Relaxed point defects in InYO3 (Ibca)

Each is one defect in a periodic cell, named by the atoms that it adds and removes. Nearby atoms may have rearranged, and its site needn't be the most stable one. Unless it was free, the lattice is the bulk crystal's, which may come from another functional.

In in place of one O atom (In17O47Y16, charge +3), loosely relaxed in r2SCAN:
80
Lattice="-10.3799 0 0 0 -10.3953 0 0 0 10.4152" pbc="T T T"
Y -2.567 -8.088 0.004
O -8.945 -3.843 0.975
O -1.409 -1.318 1.009
O -6.516 -8.971 1.055
O -3.827 -6.584 1.087
O -0.98 -8.968 1.327
O -9.441 -6.601 1.299
O -6.713 -5.949 1.343
O -4.227 -3.817 1.299
O -5.97 -1.219 1.351
O -1.396 -4.213 1.464
O -8.973 -0.985 1.464
In -4.571 -10.035 2.245
Y -10.367 -2.643 2.243
Y -5.458 -7.277 2.389
In -2.896 -5.185 2.612
In -8.244 -5.147 2.588
In -7.522 -0.011 2.615
In -1.865 -0.038 2.678
Y -10.35 -7.752 2.937
Y -5.22 -2.76 2.942
O -8.963 -9.39 3.731
O -1.364 -6.187 3.718
O -6.574 -4.311 3.715
O -3.794 -1.004 3.671
O -5.965 -9.074 3.76
O -4.191 -6.549 3.935
O -9.427 -3.797 3.868
O -0.866 -1.451 3.917
O -6.622 -1.345 4.139
O -1.357 -9.078 4.243
O -8.877 -6.531 4.171
O -3.716 -3.857 4.172
Y -7.769 -8.153 5.227
Y -2.576 -7.46 5.214
In -10.371 -5.214 5.22
Y -7.8 -2.977 5.193
Y -2.543 -2.267 5.212
In -5.144 -5.165 5.278
In -5.235 -0.067 5.345
In -10.329 -0.006 5.266
O -3.725 -9.101 6.248
O -6.627 -6.528 6.21
O -1.449 -3.881 6.222
O -8.892 -1.328 6.224
O -9.375 -8.947 6.534
O -0.967 -6.62 6.533
O -6.169 -3.775 6.505
O -4.173 -1.458 6.514
O -6.56 -9.413 6.706
O -3.781 -6.174 6.705
O -8.997 -4.232 6.674
O -1.34 -0.988 6.704
Y -5.163 -7.752 7.463
Y -10.361 -2.628 7.489
In -8.196 -10.394 7.775
In -7.446 -5.199 7.786
In -2.22 -5.188 7.798
In -2.888 -0.002 7.797
Y -0.005 -7.784 8.128
Y -5.17 -2.647 8.088
O -6.64 -1.04 8.807
O -1.376 -9.395 8.946
O -9.025 -6.168 8.901
O -3.797 -4.21 8.906
O -4.185 -8.906 9.12
O -6.167 -6.605 9.06
O -0.991 -3.777 9.084
O -9.4 -1.438 9.094
O -6.657 -3.851 9.346
O -8.887 -9.085 9.39
O -1.493 -6.524 9.402
O -3.773 -1.274 9.352
In -5.397 -10.327 10.013
In -5.186 -5.164 10.318
In -10.369 -10.393 10.367
Y -7.818 -7.394 10.359
In -0.015 -5.182 10.384
Y -2.609 -2.922 10.397
Y -7.791 -2.258 10.386

In in place of one O atom (In17O47Y16, charge +5), loosely relaxed in r2SCAN:
80
Lattice="-10.3799 0 0 0 -10.3953 0 0 0 10.4152" pbc="T T T"
In -0.093 -5.217 0.015
In -5.213 -0.061 0.022
In -0.068 -0.036 0.012
Y -7.831 -7.459 0.062
In -5.254 -5.233 0.063
Y -2.703 -2.962 0.065
Y -7.83 -2.224 0.088
O -9.085 -3.829 0.914
O -6.712 -9.128 1.034
O -3.751 -6.598 0.978
O -1.52 -1.372 1.011
O -0.971 -8.993 1.337
O -9.51 -6.62 1.347
O -3.771 -9.559 1.398
O -4.266 -3.871 1.419
O -6.196 -1.42 1.382
O -1.465 -4.299 1.533
O -9.081 -0.954 1.555
O -6.589 -6.247 1.692
Y -5.096 -8.043 2.117
Y -0.104 -2.626 2.276
In -8.399 -5.079 2.411
In -7.519 -10.375 2.643
In -2.971 -5.302 2.648
In -2.293 -0.101 2.579
Y -0.022 -7.855 2.983
Y -5.268 -2.613 2.956
O -6.822 -4.09 3.574
O -3.876 -1.03 3.745
O -4.173 -6.808 3.797
O -9.115 -9.511 3.921
O -1.342 -6.25 3.877
O -9.53 -3.842 3.891
O -1.116 -1.549 3.877
O -6.335 -8.707 3.955
O -1.551 -9.195 4.143
O -8.557 -6.539 4.082
Y -6.293 -6.142 4.055
O -6.719 -1.23 4.224
O -3.931 -4.04 4.39
In -0.193 -0.152 5.137
In -5.281 -10.371 5.167
Y -2.652 -7.609 5.158
In -10.266 -5.335 5.242
Y -7.889 -2.885 5.183
Y -2.688 -2.314 5.235
In -8.12 -8.266 5.292
O -10.154 -7.549 6.048
O -3.916 -9.117 6.217
O -6.374 -6.294 6.246
In -4.669 -4.839 6.194
O -1.489 -4.121 6.296
O -9.049 -1.172 6.271
O -4.308 -1.431 6.536
O -6.289 -3.622 6.609
O -6.97 -9.244 6.72
O -9.035 -4.218 6.699
O -1.458 -1.054 6.681
O -3.507 -6.412 6.896
Y -0.067 -2.631 7.538
Y -5.3 -7.875 7.555
In -3.011 -0.038 7.808
In -7.497 -5.138 7.918
In -8.177 -0.109 7.936
In -2.232 -5.12 8.025
Y -10.35 -7.794 8.19
Y -5.287 -2.478 8.227
O -1.379 -9.444 8.847
O -3.97 -4.236 8.78
O -9.045 -6.159 8.98
O -6.619 -0.932 9.006
O -4.271 -9.027 9.092
O -6.231 -6.62 9.142
O -9.453 -1.445 9.122
O -1.057 -3.742 9.175
O -8.951 -9.061 9.297
O -1.434 -6.564 9.301
O -3.757 -1.342 9.41
O -6.682 -3.865 9.491
Y -2.583 -8.215 10.358

In in place of one O atom (In17O47Y16, charge -1), loosely relaxed in r2SCAN:
80
Lattice="-10.3799 0 0 0 -10.3953 0 0 0 10.4152" pbc="T T T"
In -0.043 -10.367 0.002
Y -2.576 -8.088 0
Y -2.639 -2.875 0.022
O -6.656 -9.048 1.003
O -3.691 -6.491 1.018
O -1.47 -1.265 1.024
O -6.442 -6.136 1.142
O -0.967 -8.919 1.322
O -9.253 -6.638 1.295
O -4.26 -3.761 1.278
O -6.127 -1.331 1.283
In -8.073 -4.63 1.387
O -3.812 -9.349 1.478
O -1.426 -4.087 1.516
O -9.023 -1.023 1.469
Y -5.234 -7.734 2.27
Y -0.026 -2.598 2.343
In -7.418 -10.394 2.576
In -2.256 -10.338 2.577
In -2.95 -5.16 2.567
Y -10.321 -7.692 2.903
Y -5.246 -2.617 2.879
O -9.011 -9.447 3.676
O -1.411 -6.156 3.668
In -7.417 -6.01 3.651
O -3.828 -0.987 3.652
O -0.997 -1.384 3.845
O -6.1 -9.076 3.867
O -4.216 -6.567 3.872
O -6.41 -4.162 3.984
O -9.503 -3.731 3.985
O -1.455 -9.048 4.14
O -3.682 -3.829 4.14
O -6.692 -1.347 4.15
O -9.28 -6.736 4.697
Y -2.599 -7.44 5.147
In -0.037 -10.378 5.163
Y -7.812 -8.344 5.243
In -0.113 -5.151 5.247
Y -7.834 -2.942 5.216
Y -2.617 -2.199 5.162
In -5.179 -0.047 5.164
In -5.026 -5.095 5.324
O -6.659 -6.529 6.087
O -3.727 -9.085 6.189
O -1.534 -3.837 6.196
O -8.948 -1.299 6.201
O -4.246 -1.431 6.516
O -9.475 -9.056 6.561
O -1.128 -6.592 6.574
O -6.192 -3.775 6.627
O -1.414 -0.928 6.65
O -6.574 -9.474 6.713
O -3.832 -6.174 6.702
O -9.047 -4.171 6.743
Y -5.213 -7.811 7.403
Y -0.05 -2.555 7.445
In -7.444 -5.203 7.749
In -2.964 -10.36 7.795
In -2.296 -5.158 7.796
In -8.211 0 7.799
Y -0.047 -7.785 8.08
Y -5.237 -2.545 8.153
O -8.935 -6.343 8.715
O -1.414 -9.395 8.924
O -6.145 -6.579 8.924
O -3.88 -4.167 8.878
O -1.228 -3.626 8.944
O -6.584 -0.899 8.909
O -4.22 -8.906 9.063
O -9.473 -1.384 9.052
O -8.973 -9.111 9.391
O -1.446 -6.436 9.381
O -6.736 -3.829 9.425
O -3.758 -1.254 9.374
In -10.357 -4.996 10.171
Y -7.778 -7.488 10.299
In -5.104 -5.202 10.27
Y -7.774 -2.072 10.331
In -5.161 -10.311 10.413

In in place of one O atom (In17O47Y16, charge +2, atomic moments summing to 0.8 μB), loosely relaxed in r2SCAN:
80
Lattice="-10.3799 0 0 0 -10.3953 0 0 0 10.4152" pbc="T T T"
O -8.952 -3.82 0.98
O -1.416 -1.298 0.98
O -6.693 -8.918 1.142
O -3.814 -6.617 1.072
O -0.884 -8.913 1.292
O -9.432 -6.549 1.312
O -4.225 -3.826 1.297
O -6.688 -5.933 1.36
O -6.115 -1.343 1.388
O -1.402 -4.208 1.465
O -9.017 -0.976 1.459
Y -0.007 -2.612 2.235
In -4.466 -10.113 2.257
Y -5.458 -7.343 2.352
In -2.916 -5.195 2.601
In -8.247 -5.128 2.59
In -7.511 -0.017 2.591
In -1.819 -10.326 2.668
Y -10.309 -7.73 2.949
Y -5.271 -2.787 2.94
O -8.939 -9.389 3.734
O -1.372 -6.185 3.706
O -3.932 -1.115 3.713
O -5.909 -9.106 3.761
O -6.607 -4.328 3.754
O -4.217 -6.574 3.918
O -9.454 -3.783 3.869
O -0.896 -1.406 3.896
O -8.865 -6.522 4.187
O -3.723 -3.893 4.175
O -6.695 -1.361 4.168
O -1.26 -9.02 4.306
Y -7.741 -8.164 5.211
Y -2.587 -7.468 5.194
In -0.007 -5.207 5.218
Y -7.815 -2.985 5.209
Y -2.566 -2.263 5.177
In -5.154 -5.181 5.276
In -5.253 -0.106 5.332
In -10.304 -0.001 5.279
O -3.721 -9.114 6.214
O -6.632 -6.535 6.224
O -1.461 -3.871 6.216
O -8.895 -1.329 6.245
O -9.331 -8.936 6.541
O -0.982 -6.614 6.525
O -6.172 -3.78 6.518
O -4.172 -1.478 6.511
O -6.545 -9.422 6.694
O -3.784 -6.181 6.698
O -9.02 -4.235 6.687
O -1.342 -0.988 6.68
Y -5.155 -7.769 7.462
Y -10.375 -2.616 7.491
In -8.169 -10.384 7.791
In -2.879 -10.388 7.773
In -7.447 -5.201 7.793
In -2.227 -5.187 7.792
Y -10.375 -7.774 8.107
Y -5.167 -2.635 8.097
O -6.593 -0.993 8.844
O -1.353 -9.391 8.923
O -9.04 -6.15 8.899
O -3.804 -4.223 8.908
O -4.125 -8.896 9.068
O -6.171 -6.62 9.064
O -1.004 -3.771 9.08
O -9.38 -1.43 9.078
O -6.661 -3.849 9.345
O -3.714 -1.302 9.296
O -8.892 -9.063 9.37
O -1.484 -6.519 9.395
In -5.312 -10.321 10.095
In -5.186 -5.171 10.318
In -10.353 -10.39 10.35
Y -2.537 -8.092 10.404
Y -7.833 -7.389 10.375
In -0.016 -5.163 10.385
Y -2.614 -2.914 10.402
Y -7.776 -2.241 10.404

In in place of one O atom (In17O47Y16, charge +4, atomic moments summing to 0.6 μB), loosely relaxed in r2SCAN:
80
Lattice="-10.3799 0 0 0 -10.3953 0 0 0 10.4152" pbc="T T T"
In -5.201 -5.246 0.027
Y -2.65 -2.995 0.032
Y -7.789 -2.254 0.037
In -5.175 -0.082 0.006
Y -7.815 -7.482 0.051
O -9.052 -3.826 0.912
O -6.637 -9.126 1.04
O -1.493 -1.352 1.002
O -3.759 -6.608 1.056
O -0.959 -9.01 1.333
O -9.484 -6.608 1.345
O -3.759 -9.539 1.425
O -4.275 -3.86 1.383
O -6.173 -1.444 1.367
O -1.426 -4.264 1.509
O -9.037 -0.967 1.502
O -6.645 -6.298 1.736
Y -5.061 -8.031 2.174
Y -0.083 -2.593 2.244
In -8.405 -5.065 2.421
In -2.978 -5.241 2.621
In -2.256 -0.072 2.588
In -7.477 -0.025 2.603
Y -0.045 -7.834 2.948
Y -5.233 -2.622 2.955
O -1.419 -6.241 3.742
O -6.737 -4.237 3.688
O -3.88 -0.966 3.731
O -9.1 -9.553 3.818
O -9.498 -3.831 3.875
O -1.065 -1.497 3.862
O -6.363 -8.766 3.959
O -4.347 -6.598 3.98
Y -6.584 -6.403 4.101
O -1.503 -9.136 4.194
O -8.812 -6.642 4.239
O -3.746 -3.885 4.229
O -6.7 -1.279 4.204
Y -2.607 -7.522 5.242
In -0.038 -5.226 5.234
Y -7.846 -2.929 5.219
Y -2.648 -2.225 5.235
In -0.143 -0.141 5.156
In -5.249 -0.009 5.217
In -8.109 -8.546 5.396
In -4.731 -4.944 5.73
O -3.848 -9.097 6.229
O -6.526 -6.399 6.26
O -1.539 -3.929 6.263
O -8.985 -1.21 6.261
O -0.884 -6.743 6.481
O -6.185 -3.708 6.558
O -4.273 -1.433 6.553
O -6.727 -9.457 6.719
O -9.025 -4.198 6.7
O -1.409 -0.982 6.703
O -3.69 -6.31 6.875
Y -5.264 -7.852 7.544
Y -0.055 -2.62 7.528
In -2.993 -0.014 7.819
In -7.479 -5.179 7.874
In -2.189 -5.208 7.899
In -8.112 -0.139 7.944
Y -0.002 -7.762 8.178
Y -5.195 -2.595 8.211
O -1.358 -9.423 8.873
O -3.847 -4.267 8.924
O -9.02 -6.186 8.973
O -6.551 -1.018 8.985
O -4.249 -9.018 9.103
O -1.013 -3.792 9.115
O -9.423 -1.459 9.116
O -6.206 -6.652 9.169
O -8.915 -9.086 9.289
O -1.437 -6.576 9.383
O -6.663 -3.912 9.446
O -3.716 -1.352 9.396
Y -2.574 -8.214 10.379
In -0.077 -5.215 10.409
In -0.037 -0.035 10.401
